Relaxed structures: Im-3m Nb(110) on I-42d CuGaS2(103)

13 cells of Nb(110) on 2 of CuGaS2(103), with [1-13] along [010]; the film is strained by +4.5% and −3.1% in the plane and −1.3% along its normal. The learned potential PET-MAD placed the film on the substrate, for up to three pairs of terminations. DFT then relaxed up to 6 Å on each side of the interface, with the rest of the substrate held and the rest of the film rigid, and the same atoms of each slab alone.

The interface (Cu32Ga32Nb65S64), relaxed in r2SCAN+rVV10:
193
Lattice="5.3055 0 0 0 19.0472 0 0 0 48" pbc="T T F"
S 3.676 8.848 7.343
S 1.023 18.371 7.343
Cu 2.532 0.661 7.969
S 3.888 5.256 7.96
Cu 5.185 10.185 7.969
S 1.235 14.78 7.96
Cu 4.878 7.234 8.363
Cu 2.226 16.758 8.363
Ga 4.896 3.707 9.046
Ga 2.243 13.23 9.046
S 4.034 1.616 9.129
S 1.381 11.139 9.129
Ga 2.722 9.225 9.319
Ga 0.069 18.748 9.319
S 1.332 7.414 9.75
S 3.985 16.937 9.75
Cu 2.847 5.596 9.956
Cu 0.194 15.12 9.956
S 1.325 3.845 10.487
S 3.978 13.369 10.487
Cu 2.58 1.969 10.887
Cu 5.233 11.492 10.887
S 1.306 0.111 11.235
S 3.959 9.635 11.235
Ga 0.02 7.828 11.572
Ga 2.673 17.352 11.572
S 3.961 6.007 11.935
S 1.308 15.53 11.935
Ga 0.003 4.203 12.34
Ga 2.655 13.726 12.34
S 3.979 2.358 12.683
S 1.326 11.881 12.683
Cu 0 0.533 13.048
Cu 2.653 10.057 13.048
S 1.329 8.23 13.413
S 3.982 17.754 13.413
Cu 2.653 6.403 13.777
Cu 0 15.927 13.777
S 1.326 4.579 14.142
S 3.979 14.102 14.142
Ga 2.653 2.75 14.505
Ga 0 12.274 14.505
S 1.324 0.923 14.87
S 3.977 10.447 14.87
Ga 0 8.62 15.234
Ga 2.653 18.144 15.234
S 3.979 6.791 15.597
S 1.326 16.315 15.597
Cu 0 4.967 15.962
Cu 2.653 14.49 15.962
S 3.982 3.14 16.327
S 1.329 12.664 16.327
Cu 0 1.313 16.691
Cu 2.653 10.837 16.691
S 1.326 9.012 17.057
S 3.979 18.536 17.057
Ga 2.653 7.183 17.42
Ga 0 16.707 17.42
S 1.324 5.357 17.784
S 3.977 14.88 17.784
Ga 2.653 3.53 18.148
Ga 0 13.054 18.148
S 1.326 1.701 18.511
S 3.979 11.225 18.511
Cu 0 9.4 18.877
Cu 2.653 18.924 18.877
S 3.982 7.573 19.241
S 1.329 17.097 19.241
Cu 0 5.747 19.605
Cu 2.653 15.27 19.605
S 3.979 3.922 19.971
S 1.326 13.446 19.971
Ga 0 2.093 20.334
Ga 2.653 11.617 20.334
S 3.977 0.267 20.698
S 1.324 9.79 20.698
Ga 2.653 7.963 21.062
Ga 0 17.487 21.062
S 1.326 6.135 21.425
S 3.979 15.658 21.425
Cu 2.653 4.31 21.791
Cu 0 13.834 21.791
S 1.329 2.483 22.155
S 3.982 12.007 22.155
Cu 2.653 0.657 22.52
Cu 0 10.18 22.52
S 3.979 8.356 22.885
S 1.326 17.879 22.885
Ga 0 6.527 23.248
Ga 2.653 16.05 23.248
S 3.977 4.7 23.612
S 1.324 14.224 23.612
Ga 0 2.873 23.977
Ga 2.653 12.397 23.977
S 3.979 1.045 24.34
S 1.326 10.568 24.34
Cu 2.69 8.762 24.748
Cu 0.024 18.277 24.708
S 4.025 16.436 24.983
S 1.309 6.957 25.119
Cu 2.613 5.115 25.378
Cu 0.069 14.689 25.456
S 1.321 3.29 25.803
S 4.051 12.835 25.803
Ga 2.484 1.349 26.068
Ga 0.013 10.96 26.194
S 3.982 9.11 26.609
S 1.294 18.542 26.564
Ga 0.039 7.296 27.028
Ga 3.045 16.983 27.022
S 3.931 5.485 27.197
S 1.429 15.202 27.188
Cu 5.162 3.559 27.5
Cu 2.561 13.285 27.482
S 4.003 1.567 27.707
S 1.519 11.288 27.876
Cu 4.811 18.224 28.27
Cu 2.67 9.361 28.642
S 1.385 7.484 29.039
Ga 0.341 15.973 29.109
Ga 3.112 5.673 29.316
Ga 1.044 12.907 29.491
Ga 3.115 2.282 29.626
S 0.349 4.035 29.715
S 3.396 14.245 29.672
S 2.898 17.634 29.83
S 4.522 9.915 29.873
S 0.412 0.565 30.047
Nb 1.067 5.793 31.356
Nb 0.684 8.605 31.374
Nb 5.178 14.424 31.438
Nb 2.389 15.844 31.41
Nb 4.839 17.416 31.447
Nb 1.432 2.784 31.533
Nb 3.898 4.309 31.486
Nb 3.544 7.257 31.619
Nb 2.971 10.097 31.677
Nb 0.243 11.478 31.671
Nb 2.746 12.893 31.677
Nb 2.029 18.881 31.692
Nb 4.327 1.32 31.865
Nb 2.525 5.018 33.835
Nb 4.966 6.441 33.815
Nb 3.78 15.192 33.819
Nb 0.926 16.644 33.817
Nb 0.059 3.548 33.862
Nb 2.123 7.872 33.85
Nb 4.554 9.33 33.891
Nb 4.173 12.275 33.917
Nb 1.317 13.77 33.865
Nb 3.398 18.08 33.901
Nb 0.505 0.545 33.955
Nb 2.9 2.08 33.96
Nb 1.678 10.814 33.96
Nb 4.377 1.29 36.162
Nb 1.52 2.756 36.162
Nb 3.969 4.221 36.162
Nb 1.112 5.686 36.162
Nb 3.561 7.151 36.162
Nb 0.704 8.616 36.162
Nb 3.152 10.081 36.162
Nb 0.296 11.547 36.162
Nb 2.744 13.012 36.162
Nb 5.193 14.477 36.162
Nb 2.336 15.942 36.162
Nb 4.785 17.407 36.162
Nb 1.928 18.872 36.162
Nb 0.496 0.556 38.477
Nb 2.945 2.021 38.477
Nb 0.088 3.487 38.477
Nb 2.537 4.952 38.477
Nb 4.986 6.417 38.477
Nb 2.129 7.882 38.477
Nb 4.577 9.347 38.477
Nb 1.721 10.812 38.477
Nb 4.169 12.278 38.477
Nb 1.312 13.743 38.477
Nb 3.761 15.208 38.477
Nb 0.904 16.673 38.477
Nb 3.353 18.138 38.477
Nb 4.372 1.296 40.679
Nb 1.515 2.761 40.679
Nb 3.964 4.226 40.679
Nb 1.107 5.692 40.679
Nb 3.556 7.157 40.679
Nb 0.699 8.622 40.679
Nb 3.148 10.087 40.679
Nb 0.291 11.552 40.679
Nb 2.74 13.017 40.679
Nb 5.188 14.483 40.679
Nb 2.331 15.948 40.679
Nb 4.78 17.413 40.679
Nb 1.923 18.878 40.679

The strained slab of Im-3m Nb(110) alone (Nb65), relaxed in r2SCAN+rVV10:
65
Lattice="5.3055 0 0 0 19.0472 0 0 0 22.4" pbc="T T F"
Nb 4.357 1.287 6.684
Nb 1.502 2.756 6.684
Nb 3.947 4.221 6.683
Nb 1.089 5.685 6.685
Nb 3.538 7.15 6.68
Nb 0.682 8.615 6.683
Nb 3.135 10.079 6.681
Nb 0.278 11.545 6.681
Nb 2.727 13.009 6.683
Nb 5.179 14.474 6.684
Nb 2.319 15.938 6.681
Nb 4.765 17.403 6.683
Nb 1.91 18.869 6.685
Nb 0.486 0.55 8.889
Nb 2.935 2.017 8.888
Nb 0.078 3.483 8.889
Nb 2.526 4.948 8.889
Nb 4.974 6.413 8.89
Nb 2.118 7.878 8.889
Nb 4.567 9.343 8.889
Nb 1.711 10.808 8.887
Nb 4.161 12.273 8.887
Nb 1.304 13.738 8.889
Nb 3.753 15.203 8.889
Nb 0.895 16.667 8.889
Nb 3.344 18.132 8.889
Nb 4.367 1.278 11.203
Nb 1.51 2.744 11.203
Nb 3.958 4.209 11.203
Nb 1.101 5.674 11.203
Nb 3.55 7.139 11.203
Nb 0.693 8.604 11.203
Nb 3.142 10.069 11.203
Nb 0.285 11.535 11.203
Nb 2.734 13 11.203
Nb 5.183 14.465 11.203
Nb 2.326 15.93 11.203
Nb 4.775 17.395 11.203
Nb 1.918 18.86 11.203
Nb 0.486 0.544 13.518
Nb 2.935 2.01 13.518
Nb 0.078 3.475 13.518
Nb 2.527 4.94 13.518
Nb 4.975 6.405 13.518
Nb 2.119 7.87 13.518
Nb 4.567 9.335 13.518
Nb 1.71 10.8 13.518
Nb 4.159 12.266 13.518
Nb 1.302 13.731 13.518
Nb 3.751 15.196 13.518
Nb 0.894 16.661 13.518
Nb 3.343 18.126 13.518
Nb 4.362 1.284 15.72
Nb 1.505 2.749 15.72
Nb 3.954 4.215 15.72
Nb 1.097 5.68 15.72
Nb 3.546 7.145 15.72
Nb 0.689 8.61 15.72
Nb 3.137 10.075 15.72
Nb 0.281 11.54 15.72
Nb 2.729 13.005 15.72
Nb 5.178 14.471 15.72
Nb 2.321 15.936 15.72
Nb 4.77 17.401 15.72
Nb 1.913 18.866 15.72

The interface (Cu32Ga32Nb65S64), relaxed in r2SCAN+rVV10:
193
Lattice="5.3055 0 0 0 19.0472 0 0 0 48" pbc="T T F"
S 3.842 0.803 7.2
S 1.189 10.327 7.2
S 1.322 6.67 8.019
S 3.975 16.194 8.019
Ga 2.185 8.774 8.214
Ga 4.838 18.298 8.214
S 1.344 3.039 8.925
S 3.997 12.563 8.925
Ga 2.302 5.022 9.121
Ga 4.955 14.546 9.121
Cu 2.83 1.152 9.166
Cu 0.177 10.675 9.166
S 3.956 8.917 9.651
S 1.304 18.44 9.651
Cu 0.097 7.101 9.925
Cu 2.75 16.625 9.925
S 4.076 5.278 10.445
S 1.424 14.801 10.445
Ga 0.002 3.321 10.725
Ga 2.654 12.845 10.725
S 3.947 1.549 11.132
S 1.295 11.072 11.132
Ga 2.679 9.28 11.503
Ga 0.026 18.803 11.503
S 1.323 7.458 11.845
S 3.976 16.982 11.845
Cu 2.633 5.607 12.198
Cu 5.286 15.131 12.198
S 1.314 3.783 12.582
S 3.967 13.306 12.582
Cu 2.653 1.97 12.956
Cu 0 11.493 12.956
S 1.326 0.145 13.322
S 3.979 9.669 13.322
Ga 0 7.84 13.685
Ga 2.653 17.364 13.685
S 3.977 6.013 14.049
S 1.324 15.537 14.049
Ga 0 4.187 14.414
Ga 2.653 13.71 14.414
S 3.979 2.358 14.776
S 1.326 11.881 14.776
Cu 0 0.533 15.142
Cu 2.653 10.057 15.142
S 1.329 8.23 15.506
S 3.982 17.754 15.506
Cu 2.653 6.403 15.871
Cu 0 15.927 15.871
S 1.326 4.579 16.236
S 3.979 14.102 16.236
Ga 2.653 2.75 16.599
Ga 0 12.274 16.599
S 1.324 0.923 16.964
S 3.977 10.447 16.964
Ga 0 8.62 17.328
Ga 2.653 18.144 17.328
S 3.979 6.791 17.691
S 1.326 16.315 17.691
Cu 0 4.967 18.056
Cu 2.653 14.49 18.056
S 3.982 3.14 18.421
S 1.329 12.664 18.421
Cu 0 1.313 18.785
Cu 2.653 10.837 18.785
S 1.326 9.012 19.151
S 3.979 18.536 19.151
Ga 2.653 7.183 19.514
Ga 0 16.707 19.514
S 1.324 5.357 19.878
S 3.977 14.88 19.878
Ga 2.653 3.53 20.242
Ga 0 13.054 20.242
S 1.326 1.701 20.605
S 3.979 11.225 20.605
Cu 0 9.4 20.971
Cu 2.653 18.924 20.971
S 3.982 7.573 21.335
S 1.329 17.097 21.335
Cu 0 5.747 21.699
Cu 2.653 15.27 21.699
S 3.979 3.922 22.065
S 1.326 13.446 22.065
Ga 0 2.093 22.428
Ga 2.653 11.617 22.428
S 3.977 0.267 22.792
S 1.324 9.79 22.792
Ga 2.653 7.963 23.156
Ga 0 17.487 23.156
S 1.326 6.135 23.519
S 3.979 15.658 23.519
Cu 2.653 4.31 23.885
Cu 0 13.834 23.885
S 1.329 2.483 24.249
S 3.982 12.007 24.249
Cu 2.653 0.657 24.613
Cu 0 10.18 24.613
S 1.369 17.853 24.944
S 3.957 8.351 25.016
Ga 0.017 6.541 25.404
Ga 2.712 16.035 25.394
S 1.342 14.237 25.731
S 3.904 4.74 25.785
Ga 5.23 2.908 25.979
Ga 2.629 12.394 26.041
S 4.086 0.981 26.338
S 1.334 10.547 26.393
Cu 0.023 18.172 26.786
Cu 2.575 8.656 26.854
S 4.112 16.324 27.177
S 1.22 6.891 27.313
Cu 2.606 5.104 27.677
S 4.085 12.821 27.736
Cu 0.256 14.645 27.705
S 1.289 3.17 27.77
Ga 2.58 1.314 27.972
Ga 0.003 10.963 28.214
S 1.745 18.309 28.293
S 3.889 9.221 28.649
Ga 0.265 7.682 29.414
Ga 3.44 16.84 29.38
Cu 3.528 13.891 29.613
Cu 0.276 2.856 29.711
Cu 1.91 9.652 29.721
Cu 0.132 18.52 29.714
S 0.956 15.287 29.817
S 3.216 5.092 29.885
S 1.311 12.055 29.851
S 3.422 1.678 30.073
Nb 1.429 4.931 31.603
Nb 3.707 9.217 31.629
Nb 0.134 13.623 31.59
Nb 5.042 16.632 31.605
Nb 4.173 3.516 31.72
Nb 4.15 6.437 31.672
Nb 3.056 12.127 31.7
Nb 2.635 15.184 31.68
Nb 2.191 18.226 31.654
Nb 1.683 2.058 31.823
Nb 1.306 7.865 31.797
Nb 0.628 10.645 31.828
Nb 4.665 0.563 31.858
Nb 3.233 1.262 34.042
Nb 2.862 4.216 33.994
Nb 0.084 5.639 34.007
Nb 4.995 8.541 34.038
Nb 2.106 9.999 34.016
Nb 4.504 11.479 34.018
Nb 1.656 12.951 33.95
Nb 4.098 14.418 33.963
Nb 1.208 15.876 33.969
Nb 3.65 17.352 33.958
Nb 0.833 18.804 34.017
Nb 0.374 2.731 34.066
Nb 2.581 7.085 34.053
Nb 4.715 0.503 36.288
Nb 1.859 1.969 36.288
Nb 4.307 3.434 36.288
Nb 1.451 4.899 36.288
Nb 3.899 6.364 36.288
Nb 1.042 7.829 36.288
Nb 3.491 9.294 36.288
Nb 0.634 10.76 36.288
Nb 3.083 12.225 36.288
Nb 0.226 13.69 36.288
Nb 2.675 15.155 36.288
Nb 5.124 16.62 36.288
Nb 2.267 18.086 36.288
Nb 3.284 1.235 38.603
Nb 0.427 2.7 38.603
Nb 2.876 4.165 38.603
Nb 0.019 5.63 38.603
Nb 2.467 7.095 38.603
Nb 4.916 8.56 38.603
Nb 2.059 10.026 38.603
Nb 4.508 11.491 38.603
Nb 1.651 12.956 38.603
Nb 4.1 14.421 38.603
Nb 1.243 15.886 38.603
Nb 3.692 17.351 38.603
Nb 0.835 18.817 38.603
Nb 4.711 0.509 40.804
Nb 1.854 1.974 40.804
Nb 4.303 3.439 40.804
Nb 1.446 4.905 40.804
Nb 3.894 6.37 40.804
Nb 1.038 7.835 40.804
Nb 3.486 9.3 40.804
Nb 0.63 10.765 40.804
Nb 3.078 12.23 40.804
Nb 0.221 13.696 40.804
Nb 2.67 15.161 40.804
Nb 5.119 16.626 40.804
Nb 2.262 18.091 40.804
